Relaxed point defects in Zn2Be8PoTe9 (P1)

Each is one defect in a periodic cell, named by the atoms that it adds and removes. Nearby atoms may have rearranged, and its site needn't be the most stable one. Unless it was free, the lattice is the bulk crystal's, which may come from another functional.

One interstitial H atom (Be24HPo3Te27Zn6, charge +1), loosely relaxed in r2SCAN+rVV10:
61
Lattice="-9.0796 0.0066 -5.7507 -0.0042 9.0786 -5.7544 9.0842 -9.0784 -5.7474" pbc="T T T"
Be 0.914 -2.739 -14.386
Zn -4.548 4.55 -14.35
Be 2.881 0.822 -14.234
Be -1.051 2.803 -14.238
Te 1.903 -0.998 -12.97
Te -1.952 0.947 -12.964
Te -0.023 -4.505 -12.928
Be 1.904 -5.205 -11.693
Be -1.796 -3.612 -11.451
Be 3.686 -1.749 -11.489
Zn -0.029 -0.021 -11.483
Be 5.443 1.789 -11.462
Be -1.803 5.453 -11.468
Be -3.67 1.801 -11.443
H 1.584 -5.843 -10.282
Te -2.644 -5.487 -10.128
Te 2.681 -3.519 -10.119
Te -2.649 3.59 -10.13
Te -6.44 5.513 -10.141
Te -4.537 -0.008 -10.037
Te 4.554 0.008 -10.025
Te -0.972 -1.896 -9.939
Te 8.12 -1.873 -9.943
Po 0.961 1.906 -9.934
Po 0.84 -7.447 -9.758
Zn 4.567 -4.54 -8.601
Be 0.886 -2.74 -8.618
Be -2.768 -0.898 -8.596
Be 6.31 -0.903 -8.59
Be -6.292 0.887 -8.591
Be 2.791 0.885 -8.553
Be -0.96 2.785 -8.571
Zn -4.534 4.56 -8.628
Be 0.901 6.314 -8.646
Be -2.753 8.164 -8.629
Te 7.135 -8.095 -7.292
Te -7.142 -0.985 -7.286
Te 1.908 -0.981 -7.259
Te -1.921 0.962 -7.258
Te -0.001 -4.517 -7.159
Te -0.005 4.565 -7.173
Te 3.605 -6.425 -7.064
Te -3.576 -2.636 -7.072
Te 5.503 -2.646 -7.07
Te -5.475 2.642 -7.084
Te 3.591 2.649 -7.069
Te -3.571 6.447 -7.084
Zn -0.088 8.939 -5.948
Be 1.801 -5.405 -5.753
Zn -0.022 -0.039 -5.78
Be 1.798 3.683 -5.774
Be -5.432 -1.79 -5.728
Be 3.634 -1.788 -5.732
Be -3.624 1.797 -5.717
Be -1.782 5.463 -5.737
Te 2.656 -3.58 -4.391
Te -2.642 3.606 -4.395
Te -4.523 -0.004 -4.295
Te -0.956 -1.902 -4.21
Po 0.96 1.898 -4.215
Be -0.946 2.782 -2.86

One interstitial H atom (Be24HPo3Te27Zn6, charge -1), loosely relaxed in r2SCAN+rVV10:
61
Lattice="-9.0796 0.0066 -5.7507 -0.0042 9.0786 -5.7544 9.0842 -9.0784 -5.7474" pbc="T T T"
Be 0.877 -2.757 -14.388
Be 2.757 0.839 -14.359
Be -1.039 2.717 -14.386
Te 1.85 -0.978 -13.021
Te -1.951 0.919 -13.032
Te -0.036 -4.531 -12.939
Be 1.778 -5.419 -11.551
Be -1.816 -3.58 -11.475
Be 3.612 -1.779 -11.53
Be -3.655 1.793 -11.507
Be 5.406 1.759 -11.503
Be -1.883 5.434 -11.469
Zn -0.072 -0.025 -11.423
Te -2.696 -5.504 -10.187
Te 2.699 -3.62 -10.215
Te -6.466 5.497 -10.162
Te 4.507 -0.023 -10.063
Te -2.676 3.562 -10.127
Po 0.925 -7.193 -9.978
Te 8.091 -1.925 -9.982
Te -4.51 0.023 -10.042
Po 0.999 1.97 -10.036
Te -0.949 -1.943 -9.949
Zn 4.611 -4.587 -8.691
Be -2.73 -0.947 -8.673
Be 0.871 6.306 -8.665
Be 6.283 -0.931 -8.629
Be -6.283 0.861 -8.593
Be 2.697 0.871 -8.62
Be -0.909 2.702 -8.633
Zn -4.575 4.523 -8.63
Zn 4.496 4.504 -8.644
Be -2.784 8.151 -8.644
Be 1.513 -3.158 -8.133
Te 7.137 -8.138 -7.295
H 2.542 -3.77 -7.313
Te -7.207 -0.987 -7.286
Te -1.926 0.92 -7.291
Te 3.619 -6.485 -7.166
Te -0.204 -4.601 -7.191
Te 1.928 -0.953 -7.222
Te -0.013 4.53 -7.215
Te -3.625 -2.657 -7.114
Te 5.469 -2.661 -7.111
Te -5.505 2.622 -7.097
Te 3.568 2.617 -7.106
Te -3.599 6.424 -7.111
Be 2.062 -4.763 -6.406
Be -5.471 -1.807 -5.772
Zn -0.043 -0.056 -5.791
Be -3.641 1.748 -5.767
Be 1.79 3.661 -5.799
Be -1.785 5.433 -5.776
Zn -0.065 9.024 -5.799
Be 3.662 -1.721 -5.707
Te -2.598 3.544 -4.462
Te 2.648 -3.522 -4.404
Te -4.555 -0.034 -4.327
Te -0.994 -1.922 -4.234
Po 0.964 1.871 -4.222
Be -0.947 2.758 -2.859

One interstitial H atom (Be24HPo3Te27Zn6, atomic moments summing to 0.6 μB), loosely relaxed in r2SCAN+rVV10:
61
Lattice="-9.0796 0.0066 -5.7507 -0.0042 9.0786 -5.7544 9.0842 -9.0784 -5.7474" pbc="T T T"
Be 0.889 -2.703 -14.409
Be 2.856 0.816 -14.216
Be -1.013 2.758 -14.229
Te -0.019 -4.444 -12.983
Te 1.943 -1.023 -12.94
Te -1.977 0.944 -12.924
Be 1.909 -5.128 -11.719
Be -1.77 -3.607 -11.467
Zn -0.009 -0.031 -11.501
Be 5.47 1.805 -11.455
Be 3.699 -1.766 -11.428
Be -3.678 1.797 -11.418
H 1.299 -5.98 -10.832
Te -2.6 -5.482 -10.121
Te 2.701 -3.517 -10.116
Te -2.639 3.602 -10.126
Te -6.441 5.533 -10.148
Te 8.071 -1.931 -9.967
Te -4.546 -0.002 -10.01
Te 4.572 0.032 -10.017
Te -0.957 -1.897 -9.937
Po 0.972 1.903 -9.941
Po 0.798 -7.572 -9.631
Zn -4.516 -4.53 -8.61
Zn 4.541 -4.543 -8.595
Be 0.919 -2.744 -8.631
Be -2.754 -0.898 -8.594
Be 6.317 -0.906 -8.58
Be -6.293 0.901 -8.556
Be -0.947 2.786 -8.574
Zn -4.53 4.573 -8.627
Be 0.909 6.329 -8.628
Be -2.747 8.186 -8.614
Be 2.803 0.889 -8.55
Te 7.172 -8.088 -7.271
Te -7.171 -0.963 -7.254
Te -1.918 0.967 -7.255
Te 0.014 -4.516 -7.168
Te 1.921 -0.979 -7.249
Te -0.009 4.568 -7.165
Te -3.562 -2.636 -7.069
Te 5.498 -2.647 -7.061
Te -5.462 2.673 -7.101
Te 3.596 2.658 -7.062
Te -3.57 6.455 -7.081
Te 3.617 -6.433 -7.047
Be 1.811 -5.402 -5.757
Zn -0.011 -0.03 -5.774
Be 1.801 3.694 -5.768
Zn -0.08 8.967 -5.826
Be -1.77 -3.625 -5.719
Be -5.431 -1.775 -5.733
Be 3.644 -1.784 -5.717
Be -3.648 1.793 -5.723
Be -1.815 5.422 -5.726
Te 2.658 -3.58 -4.384
Te -2.665 3.573 -4.382
Te -4.53 0 -4.284
Te -0.949 -1.895 -4.201
Po 0.966 1.907 -4.203
Be -0.941 2.804 -2.844
